Relaxed surfaces of Ni3MnFe2O8 (Imma)

Miller indices refer to the conventional cell with roughly a = 5.8 Å, b = 11.9 Å, c = 8.2 Å. A slab's termination, or an adsorbate's site, needn't be the most stable one. Unless it was free, the lattice is the bulk crystal's, which may come from another functional.

A (120) slab (24 Fe, 12 Mn, 36 Ni and 96 O atoms), relaxed in r2SCAN with the first 60 atoms held:
168
Lattice="8.2108 0 0 0 16.556 0 0 0 26.6129" pbc="T T F"
Fe 1.047 7.367 11.196
Fe 7.164 15.645 11.196
Fe 5.161 3.312 11.279
Fe 3.05 11.59 11.279
O 0.009 2.282 12.128
O 8.202 10.56 12.128
O 2.03 4.243 12.196
O 4.116 6.536 12.245
O 6.18 12.521 12.196
O 4.095 14.814 12.245
O 2.293 0.175 12.266
Mn 4.186 0.194 12.285
O 6.084 0.183 12.275
O 4.096 2.106 12.305
Ni 2.053 2.246 12.268
Ni 0.002 4.327 12.279
O 6.188 4.397 12.348
Ni 6.158 6.395 12.277
O 2.127 8.462 12.275
Mn 4.025 8.472 12.285
O 5.917 8.453 12.266
O 4.115 10.384 12.305
Ni 6.158 10.524 12.268
Ni 8.208 12.605 12.279
O 2.023 12.675 12.348
Ni 2.053 14.673 12.277
O 8.2 6.364 12.419
O 0.011 14.642 12.419
Fe 7.156 1.273 13.348
Fe 3.059 5.328 13.265
Fe 1.055 9.551 13.348
Fe 5.152 13.606 13.265
O 4.096 0.243 14.197
O 4.115 8.521 14.197
Ni 2.053 0.207 14.337
O 2.075 2.204 14.266
Ni 4.103 2.288 14.348
Ni 6.158 4.356 14.347
O 8.2 4.497 14.314
O 1.979 6.422 14.344
O 6.399 6.414 14.335
Ni 6.158 8.485 14.337
O 6.136 10.482 14.266
Ni 4.108 10.566 14.348
Ni 2.053 12.634 14.347
O 0.011 12.775 14.314
O 1.812 14.692 14.335
O 6.232 14.7 14.344
O 0.009 0.067 14.375
O 6.128 2.358 14.417
Mn 0.08 6.433 14.354
O 8.202 8.345 14.375
O 2.083 10.636 14.417
Mn 8.13 14.711 14.354
O 4.116 4.325 14.488
O 4.095 12.603 14.488
Fe 1.047 3.289 15.334
Fe 7.164 11.567 15.334
Fe 3.05 7.512 15.417
Fe 5.161 15.79 15.417
O 5.956 4.821 7.846
O 2.255 13.099 7.846
Fe 5.662 6.762 7.969
Fe 2.549 15.04 7.969
O 6.351 0.042 8.096
O 1.888 0.213 8.131
O 4.075 2.368 8.069
Mn 4.135 4.288 8.142
O 3.891 6.265 8.126
O 8.18 6.55 8.098
O 1.86 8.32 8.096
O 6.323 8.491 8.131
O 4.136 10.646 8.069
Mn 4.076 12.566 8.142
O 4.319 14.543 8.126
O 0.031 14.828 8.098
Ni 8.199 0.154 8.236
Ni 2.099 2.262 8.208
O 2.252 4.261 8.154
Ni 1.932 6.352 8.179
Ni 0.012 8.433 8.236
Ni 6.112 10.54 8.208
O 5.959 12.539 8.154
Ni 6.279 14.63 8.179
O 0.095 2.008 8.341
O 8.116 10.286 8.341
Fe 5.186 1.176 9
Fe 3.025 9.455 9
Fe 7.307 5.21 9.118
Fe 0.904 13.488 9.118
O 6.237 2.266 10.127
O 6.107 6.432 10.087
O 1.974 10.544 10.127
O 2.104 14.71 10.087
Ni 2.078 0.189 10.225
O 0.053 0.272 10.232
O 1.848 2.192 10.228
Mn 8.14 2.206 10.185
O 0.056 4.09 10.225
Ni 2.096 4.267 10.211
O 4.094 4.371 10.211
O 2.042 6.26 10.152
Ni 4.037 6.37 10.235
Ni 6.133 8.467 10.225
O 8.157 8.55 10.232
Mn 0.071 10.484 10.185
O 6.363 10.47 10.228
O 8.155 12.368 10.225
Ni 6.115 12.545 10.211
O 4.117 12.649 10.211
O 6.169 14.538 10.152
Ni 4.174 14.648 10.235
O 4.125 0.147 10.316
O 4.086 8.425 10.316
O 0.02 6.462 16.306
O 8.19 14.74 16.306
Ni 8.144 0.239 16.394
O 8.183 2.217 16.38
Ni 6.195 2.332 16.404
O 4.169 2.512 16.383
Mn 4.035 4.421 16.443
O 5.952 4.403 16.381
O 4.156 6.332 16.385
Ni 6.184 6.417 16.388
Ni 0.067 8.517 16.394
O 0.028 10.495 16.38
Ni 2.016 10.61 16.404
O 4.042 10.79 16.383
O 2.259 12.681 16.381
Mn 4.176 12.699 16.443
O 4.055 14.61 16.385
Ni 2.027 14.695 16.388
O 2.007 0.173 16.527
O 6.151 0.337 16.468
O 2.135 4.333 16.488
O 6.204 8.451 16.527
O 2.06 8.615 16.468
O 6.076 12.611 16.488
Fe 3.211 1.398 17.497
Fe 5 9.676 17.496
Fe 1.084 5.418 17.615
Fe 7.127 13.696 17.615
O 4.186 4.601 18.279
O 4.025 12.879 18.279
Ni 6.044 0.25 18.438
O 6.346 2.343 18.449
Ni 6.201 4.342 18.403
Ni 4.088 6.453 18.386
Ni 2.167 8.528 18.438
O 1.865 10.621 18.449
Ni 2.01 12.62 18.403
Ni 4.123 14.731 18.386
O 4.077 0.061 18.516
O 8.007 0.347 18.489
Mn 0.007 2.336 18.51
O 8.186 4.226 18.548
O 5.991 6.393 18.481
O 2.247 6.562 18.528
O 4.134 8.339 18.515
O 0.204 8.625 18.49
Mn 8.204 10.614 18.51
O 0.025 12.504 18.548
O 2.22 14.671 18.481
O 5.964 14.84 18.528
Fe 1.57 16.404 18.65
Fe 6.641 8.126 18.65
O 1.87 1.781 18.778
O 6.341 10.059 18.778

A (001) slab (16 Fe, 8 Mn, 24 Ni and 64 O atoms), relaxed in r2SCAN:
112
Lattice="5.8102 0 0 0 11.7927 0 0 0 30.7228" pbc="T T F"
O 1.332 7.559 7.22
O 4.478 7.559 7.22
O 1.314 10.202 7.156
O 4.496 10.202 7.156
Mn 0 8.669 7.382
Ni 0 11.442 7.476
Fe 2.905 7.307 8.144
Fe 2.905 10.403 8.114
O 0 2.95 8.935
O 2.905 0.218 9.132
O 2.905 5.725 9.191
O 0 8.857 9.199
O 0 0.197 9.251
Ni 1.415 1.596 9.266
Ni 4.395 1.596 9.266
Ni 1.399 4.417 9.27
Ni 4.411 4.417 9.27
O 2.905 8.872 9.271
O 2.905 2.979 9.433
O 0 5.714 9.351
Fe 0 7.278 10.215
Fe 0 10.393 10.253
Mn 2.905 8.831 11.14
Ni 2.905 0.005 11.221
Ni 2.905 5.895 11.238
O 1.579 1.553 11.267
O 4.231 1.553 11.267
O 1.588 4.326 11.273
O 4.222 4.326 11.273
O 1.59 7.461 11.266
O 4.221 7.461 11.266
O 1.579 10.261 11.263
O 4.232 10.261 11.263
Mn 2.905 2.941 11.358
Fe 0 1.425 12.334
Fe 0 4.497 12.308
O 2.905 8.869 13.06
O 2.905 2.946 13.243
O 0 6.019 13.328
O 2.905 6.01 13.284
Ni 1.459 7.392 13.301
Ni 4.351 7.392 13.301
Ni 1.459 10.32 13.304
Ni 4.351 10.32 13.304
O 0 11.691 13.344
O 2.905 11.698 13.269
O 0 2.96 13.389
O 0 8.866 13.543
Fe 2.905 1.414 14.315
Fe 2.905 4.494 14.317
Mn 0 2.941 15.29
O 1.327 7.459 15.348
O 4.483 7.459 15.348
O 1.331 10.244 15.348
O 4.479 10.244 15.348
Ni 0 -0.001 15.368
O 1.327 1.563 15.375
O 4.483 1.563 15.375
O 1.331 4.348 15.375
O 4.479 4.348 15.375
Ni 0 5.896 15.355
Mn 0 8.838 15.433
Fe 2.905 7.311 16.407
Fe 2.905 10.39 16.405
O 0 2.97 17.179
O 0 8.856 17.334
O 0 0.122 17.395
O 2.905 0.114 17.439
Ni 1.459 1.496 17.422
Ni 4.351 1.496 17.422
Ni 1.459 4.423 17.419
Ni 4.351 4.423 17.419
O 0 5.794 17.378
O 2.905 5.802 17.454
O 2.905 8.842 17.48
O 2.905 2.973 17.662
Fe 0 7.321 18.388
Fe 0 10.393 18.414
Mn 2.905 8.836 19.365
O 1.589 10.222 19.45
O 4.222 10.222 19.45
O 1.59 1.564 19.457
O 4.221 1.564 19.457
O 1.578 4.364 19.46
O 4.232 4.364 19.46
Ni 2.905 5.901 19.502
O 1.579 7.449 19.456
O 4.231 7.449 19.456
Ni 2.905 11.79 19.485
Mn 2.905 2.934 19.582
Fe 0 1.381 20.507
Fe 0 4.496 20.469
O 2.905 8.875 21.29
O 0 11.609 21.372
O 0 2.959 21.524
O 2.905 2.975 21.451
O 0 6.092 21.472
Ni 1.415 7.491 21.457
Ni 4.395 7.491 21.457
Ni 1.399 10.313 21.453
Ni 4.411 10.313 21.453
O 2.905 11.621 21.531
O 2.905 6.114 21.591
O 0 8.846 21.788
Fe 2.905 1.41 22.579
Fe 2.905 4.505 22.609
Ni 0 5.544 23.247
Mn 0 2.771 23.341
O 1.332 1.661 23.503
O 4.478 1.661 23.503
O 1.314 4.304 23.567
O 4.496 4.304 23.567

A (120) slab (24 Fe, 12 Mn, 36 Ni and 96 O atoms, net moment 2 μB), relaxed in r2SCAN with the first 60 atoms held:
168
Lattice="8.2108 0 0 0 16.556 0 0 0 26.6957" pbc="T T F"
Fe 7.164 3.167 11.196
Fe 1.047 11.445 11.196
Fe 5.161 7.39 11.279
Fe 3.05 15.668 11.279
O 0.009 6.36 12.128
O 8.202 14.638 12.128
O 6.18 0.043 12.196
O 4.095 2.336 12.245
O 2.03 8.321 12.196
O 4.116 10.614 12.245
Ni 8.208 0.127 12.279
O 2.023 0.197 12.348
Ni 2.053 2.195 12.277
O 2.293 4.253 12.266
Mn 4.186 4.272 12.285
O 6.084 4.262 12.275
O 4.096 6.185 12.305
Ni 2.053 6.324 12.268
Ni 0.002 8.405 12.279
O 6.188 8.475 12.348
Ni 6.158 10.473 12.277
O 2.127 12.54 12.275
Mn 4.025 12.55 12.285
O 5.917 12.531 12.266
O 4.115 14.463 12.305
Ni 6.158 14.602 12.268
O 0.011 2.165 12.419
O 8.2 10.443 12.419
Fe 5.152 1.128 13.265
Fe 7.156 5.351 13.348
Fe 3.059 9.406 13.265
Fe 1.055 13.629 13.348
O 4.096 4.321 14.197
O 4.115 12.599 14.197
Ni 2.053 0.156 14.347
O 0.011 0.297 14.314
O 1.812 2.214 14.335
O 6.232 2.223 14.344
Ni 2.053 4.285 14.337
O 2.075 6.282 14.266
Ni 4.103 6.366 14.348
Ni 6.158 8.434 14.347
O 8.2 8.575 14.314
O 1.979 10.501 14.344
O 6.399 10.492 14.335
Ni 6.158 12.563 14.337
Ni 4.108 14.644 14.348
O 6.136 14.56 14.266
Mn 8.13 2.233 14.354
O 0.009 4.145 14.375
O 6.128 6.436 14.417
Mn 0.08 10.511 14.354
O 8.202 12.423 14.375
O 2.083 14.714 14.417
O 4.095 0.125 14.488
O 4.116 8.403 14.488
Fe 1.047 7.367 15.334
Fe 7.164 15.645 15.334
Fe 5.161 3.312 15.417
Fe 3.05 11.59 15.417
O 2.294 0.605 7.866
Fe 2.593 2.559 8.006
O 4.363 2.013 8.113
O 0.036 2.346 8.11
O 6.337 4.131 8.11
O 1.895 4.287 8.141
O 5.846 8.559 8.113
O 0.1 10.618 8.125
O 1.916 12.305 8.105
O 4.265 14.659 8.092
Mn 4.117 0.036 8.15
Ni 6.304 2.169 8.191
Ni 8.197 4.236 8.248
Ni 2.042 6.369 8.218
O 3.992 6.501 8.165
O 2.182 8.423 8.188
O 3.806 10.253 8.201
Ni 1.971 10.389 8.204
Ni 0.018 12.496 8.237
Ni 6.183 14.554 8.224
O 5.998 16.494 8.174
O 0.068 6.081 8.335
Mn 4.122 8.427 8.339
O 6.377 12.715 8.251
O 8.081 14.405 8.326
Fe 5.156 5.274 8.996
Fe 3.09 13.455 9.001
Fe 0.92 1 9.108
Fe 7.105 9.467 9.071
O 6.175 2.047 10.15
O 2.119 2.236 10.08
O 2.003 14.612 10.075
Ni 6.135 0.057 10.215
O 4.132 0.159 10.216
Ni 4.183 2.161 10.235
Ni 2.062 4.285 10.23
O 0.045 4.361 10.238
O 1.807 6.305 10.228
O 6.203 6.31 10.17
Mn 8.1 6.335 10.179
O 8.158 8.219 10.176
Ni 1.991 8.376 10.216
O 4.03 8.433 10.159
O 2.059 10.348 10.173
Ni 4.089 10.482 10.195
Ni 6.146 12.501 10.194
O 8.197 12.652 10.236
Mn 0.094 14.56 10.202
O 8.182 16.453 10.239
O 4.115 4.221 10.312
O 6.106 10.519 10.261
O 4.096 12.509 10.326
O 6.388 14.558 10.259
O 0.034 2.303 16.249
O 0.012 10.536 16.311
O 2.261 0.197 16.411
Mn 4.158 0.196 16.407
O 4.085 2.102 16.414
Ni 2.061 2.234 16.391
Ni 8.163 4.346 16.393
O 8.174 6.308 16.382
Ni 6.187 6.397 16.407
O 4.166 6.589 16.368
Mn 4.023 8.491 16.44
O 5.942 8.465 16.381
O 4.136 10.406 16.4
Ni 6.172 10.467 16.387
Ni 0.063 12.592 16.399
O 0.035 14.589 16.382
Ni 2.031 14.676 16.415
O 4.072 14.855 16.381
O 6.159 4.383 16.49
O 2.122 8.409 16.489
O 6.202 12.505 16.489
O 2.063 12.687 16.496
O 6.102 0.129 16.598
O 2.023 4.265 16.553
Fe 4.991 13.612 17.498
Fe 7.298 1.429 17.632
Fe 3.222 5.553 17.565
Fe 1.057 9.479 17.624
O 4.058 0.265 18.342
O 4.146 8.623 18.273
Ni 1.978 0.143 18.445
Ni 4.102 2.288 18.41
O 6.328 6.395 18.447
Ni 6.171 8.384 18.408
Ni 4.045 10.484 18.411
O 2.093 2.152 18.493
O 4.081 4.236 18.544
Ni 6.038 4.322 18.468
O 8.005 4.415 18.488
Mn 8.204 6.402 18.525
O 5.934 10.391 18.494
Ni 2.121 12.581 18.469
O 0.117 12.762 18.519
O 1.855 14.714 18.472
Mn 8.207 14.671 18.508
Fe 1.588 3.924 18.614
O 8.159 8.291 18.558
O 2.196 10.622 18.556
Fe 6.561 12.129 18.579
O 4.11 12.381 18.599
Fe 5.873 16.346 18.644
O 8.113 0.025 18.68
O 6.041 2.275 18.672
O 6.261 14.485 18.722
O 1.84 5.878 18.807

A (110) slab (16 Fe, 8 Mn, 24 Ni and 64 O atoms), relaxed in r2SCAN with the first 42 atoms held:
112
Lattice="8.2108 0 0 0 13.1464 0 0 0 24.1332" pbc="T T F"
O 0.011 3.53 10.329
O 4.116 10.103 10.329
Fe 1.055 0.165 10.427
Ni 2.053 3.406 10.405
Fe 5.161 6.739 10.427
Ni 6.158 9.979 10.405
O 4.095 3.422 10.549
O 8.2 9.995 10.549
O 6.136 1.338 11.005
O 2.03 7.912 11.005
Ni 4.108 1.444 11.057
O 2.083 1.532 11.101
Ni 0.002 8.017 11.057
O 6.188 8.105 11.101
O 0.009 6.028 11.557
O 4.115 12.601 11.557
Fe 7.164 2.704 11.678
Ni 2.053 6.038 11.702
Fe 3.059 9.277 11.678
Ni 6.158 12.611 11.702
O 4.096 5.918 11.781
O 8.202 12.491 11.781
O 2.293 4.072 12.352
Mn 4.186 4.096 12.364
O 6.084 4.083 12.357
O 6.399 10.645 12.352
Mn 0.08 10.669 12.364
O 1.979 10.656 12.357
O 4.095 2.246 12.935
O 8.2 8.819 12.935
Ni 2.053 2.122 13.011
Fe 7.156 5.455 13.033
Ni 6.158 8.695 13.011
Fe 3.05 12.028 13.033
O 0.011 2.138 13.155
O 4.116 8.711 13.155
O 6.18 0.054 13.611
O 2.075 6.628 13.611
O 2.023 0.248 13.707
Ni 8.208 0.16 13.663
Ni 4.103 6.733 13.663
O 6.128 6.821 13.707
O 1.677 0.349 6.838
O 5.782 6.922 6.838
O 2.29 6.395 7.303
Mn 4.128 6.394 7.303
Mn 0.022 12.967 7.303
O 6.396 12.968 7.303
O 3.949 4.552 7.66
O 8.054 11.125 7.66
Ni 2.09 4.657 7.885
Ni 6.195 11.23 7.885
Fe 2.72 1.188 8.001
O 0.218 4.697 8.008
Fe 6.826 7.762 8.001
O 4.323 11.27 8.008
O 6.234 2.626 8.399
O 1.986 2.854 8.435
O 2.128 9.199 8.399
O 6.092 9.427 8.435
Ni 8.146 2.802 8.491
Ni 4.041 9.375 8.491
O 0.007 0.844 9.012
Fe 5.155 3.919 9.018
O 4.112 7.417 9.012
Fe 1.05 10.492 9.018
O 4.093 0.629 9.148
Ni 6.158 0.779 9.053
O 8.198 7.202 9.148
Ni 2.053 7.352 9.053
O 6.225 5.406 9.585
O 2.12 11.979 9.585
Mn 8.151 5.37 9.705
Mn 4.046 11.943 9.705
O 1.85 5.364 9.812
O 5.955 11.937 9.812
O 4.109 4.743 14.171
O 0.003 11.316 14.171
Fe 5.123 1.386 14.34
O 0.001 4.603 14.344
Ni 2.033 4.764 14.253
Fe 1.018 7.959 14.34
O 4.107 11.176 14.344
Ni 6.138 11.337 14.253
O 1.841 2.793 14.98
Mn 8.12 2.81 15.043
Mn 4.015 9.383 15.043
O 5.947 9.366 14.98
O 6.22 2.735 15.116
O 2.115 9.308 15.116
Ni 2.093 0.825 15.565
O 0.092 0.972 15.638
Ni 6.199 7.398 15.565
O 4.197 7.546 15.638
O 4.005 0.699 15.67
Fe 5.205 4.192 15.717
O 8.111 7.272 15.67
Fe 1.1 10.766 15.717
O 1.803 5.502 16.144
O 5.908 12.076 16.144
Ni 8.152 5.472 16.155
Ni 4.047 12.045 16.155
O 6.289 5.579 16.298
O 2.183 12.153 16.298
Fe 3.526 6.094 16.621
Fe 7.631 12.667 16.621
O 0.1 3.631 16.691
O 4.205 10.205 16.691
Ni 2.089 3.671 16.754
Ni 6.195 10.244 16.754
O 3.878 4.235 17.067
O 7.983 10.808 17.067

A (121) slab (24 Fe, 12 Mn, 36 Ni and 96 O atoms), relaxed in r2SCAN with the first 62 atoms held:
168
Lattice="10.0586 0 0 -3.3463 15.1343 0 0 0 25.0173" pbc="T T F"
O 4.123 0.539 10.486
O 9.135 0.547 10.476
O 2.45 8.106 10.486
O 7.462 8.114 10.476
Fe 4.163 4.007 10.836
Fe 2.49 11.574 10.836
O 8.36 5.395 11.196
O 6.687 12.962 11.196
O 1.731 1.664 11.309
Ni 7.539 3.574 11.27
O 3.324 5.566 11.328
Ni 4.188 7.369 11.279
O 0.058 9.231 11.309
Ni 5.866 11.141 11.27
O 1.651 13.133 11.328
Ni 2.515 14.936 11.279
O 6.896 1.593 11.377
O 5.223 9.161 11.377
Fe 0.856 3.243 11.786
Fe -0.817 10.81 11.786
Mn 8.441 0.929 12.245
Mn 3.281 0.988 12.173
O 4.121 2.707 12.232
O 9.135 2.714 12.223
O 0.913 6.745 12.178
O 5.925 6.753 12.169
Mn 6.768 8.496 12.245
Mn 1.608 8.555 12.173
O 2.448 10.274 12.232
O 7.462 10.281 12.223
O -0.76 14.312 12.178
O 4.252 14.32 12.169
Fe -0.859 6.209 12.613
Fe -2.532 13.776 12.613
O 4.825 0.281 13.008
O 3.152 7.849 13.008
O 9.991 0.231 13.091
Ni 5.861 2.088 13.118
O 6.718 3.893 13.064
Ni 2.51 5.882 13.126
O 8.318 7.798 13.091
Ni 4.188 9.655 13.118
O 5.045 11.46 13.064
Ni 0.837 13.45 13.126
O 1.695 4.058 13.203
O 0.022 11.625 13.203
Fe 5.879 5.451 13.556
Fe 4.206 13.019 13.556
O 2.587 1.349 13.921
O 7.601 1.355 13.912
O 0.914 8.916 13.921
O 5.928 8.922 13.912
Ni 3.348 3.248 14.053
Ni 8.374 3.25 14.051
Ni 1.675 10.816 14.053
Ni 6.7 10.817 14.051
O -0.906 5.134 14.182
O 4.106 5.141 14.172
O -2.579 12.701 14.182
O 2.433 12.708 14.172
Fe 0.807 1.034 14.531
Fe -0.866 8.602 14.531
O 5.349 5.395 7.323
O 3.676 12.961 7.324
O 4.173 0.158 7.547
O 8.395 1.105 7.536
O 2.499 7.725 7.547
O 6.722 8.672 7.536
Ni 9.364 2.729 7.728
O 0.27 4.501 7.679
Ni 1.088 6.374 7.707
Fe 6.499 6.917 7.707
Ni 7.691 10.296 7.728
O -1.404 12.068 7.679
Ni -0.584 13.941 7.707
Fe 4.826 14.484 7.707
Fe 3.9 6.415 8.025
Fe 2.227 13.981 8.025
O 0.929 2.033 8.45
O 5.938 2.345 8.44
O -0.744 9.6 8.45
O 4.265 9.911 8.44
Mn 6.558 4.116 8.456
Mn 4.885 11.683 8.456
Mn 1.744 3.72 8.633
O 7.606 5.741 8.586
Mn 0.071 11.287 8.633
O 5.933 13.307 8.586
O 2.502 5.433 8.675
O 0.829 13 8.675
Fe 4.325 1.533 8.841
Fe 2.651 9.1 8.841
O 8.181 3.327 9.192
O 6.508 10.894 9.192
O 3.378 3.072 9.34
O 0.104 6.853 9.306
O 1.705 10.639 9.34
O -1.57 14.42 9.306
Ni 7.5 1.443 9.368
Ni -0.786 5.065 9.426
O 5.078 7.141 9.354
Ni 5.827 9.01 9.368
Ni -2.459 12.631 9.426
O 3.405 14.708 9.354
Fe 0.872 0.808 9.857
Fe -0.801 8.375 9.857
O 4.234 11.981 10.35
O 0.825 4.364 10.358
O 5.907 4.414 10.35
Ni 1.675 6.183 10.412
Ni 6.726 6.235 10.419
O -0.849 11.931 10.358
Ni 0.002 13.75 10.412
Ni 5.053 13.802 10.419
Ni 4.175 0.601 14.948
O 4.983 2.43 14.922
Ni 0.794 4.431 14.911
Ni 2.502 8.168 14.948
O 3.31 9.997 14.922
Ni -0.88 11.998 14.911
O -0.026 2.609 14.992
O 1.846 6.233 15.016
O 6.773 6.238 15.021
O -1.699 10.176 14.992
O 0.173 13.8 15.015
O 5.1 13.805 15.021
Fe 7.588 0.256 15.491
Fe 5.915 7.824 15.491
O 2.458 3.811 15.829
O 4.126 7.304 15.849
O 0.785 11.378 15.829
O 2.453 14.871 15.849
O -0.824 7.295 15.904
O -2.497 14.862 15.904
O 7.624 3.766 15.959
Mn 3.419 5.531 15.979
Mn 8.312 5.563 15.962
O 5.951 11.333 15.959
Mn 1.746 13.098 15.978
Mn 6.639 13.13 15.962
Fe 5.772 3.239 16.385
Fe 4.099 10.807 16.385
O -0.081 4.82 16.551
O -1.754 12.387 16.551
O 4.86 4.729 16.713
Ni 0.865 6.592 16.738
O 3.186 12.297 16.713
Ni -0.809 14.159 16.738
O 3.275 0.923 16.817
O 8.432 1.123 16.833
Ni 9.217 2.888 16.795
O 1.602 8.49 16.817
O 6.759 8.69 16.833
Ni 7.544 10.455 16.795
Fe 2.279 2.44 17.096
Fe 0.606 10.007 17.096
Ni 5.012 0.353 17.525
O 2.611 6.116 17.532
Ni 3.339 7.92 17.525
O 0.938 13.684 17.532
Ni 9.953 0.262 17.552
O 5.795 1.992 17.579
O 7.838 6.026 17.597
Ni 8.279 7.83 17.552
O 4.121 9.56 17.579
O 6.165 13.592 17.597
O 0.662 2.04 17.754
O -1.012 9.608 17.754
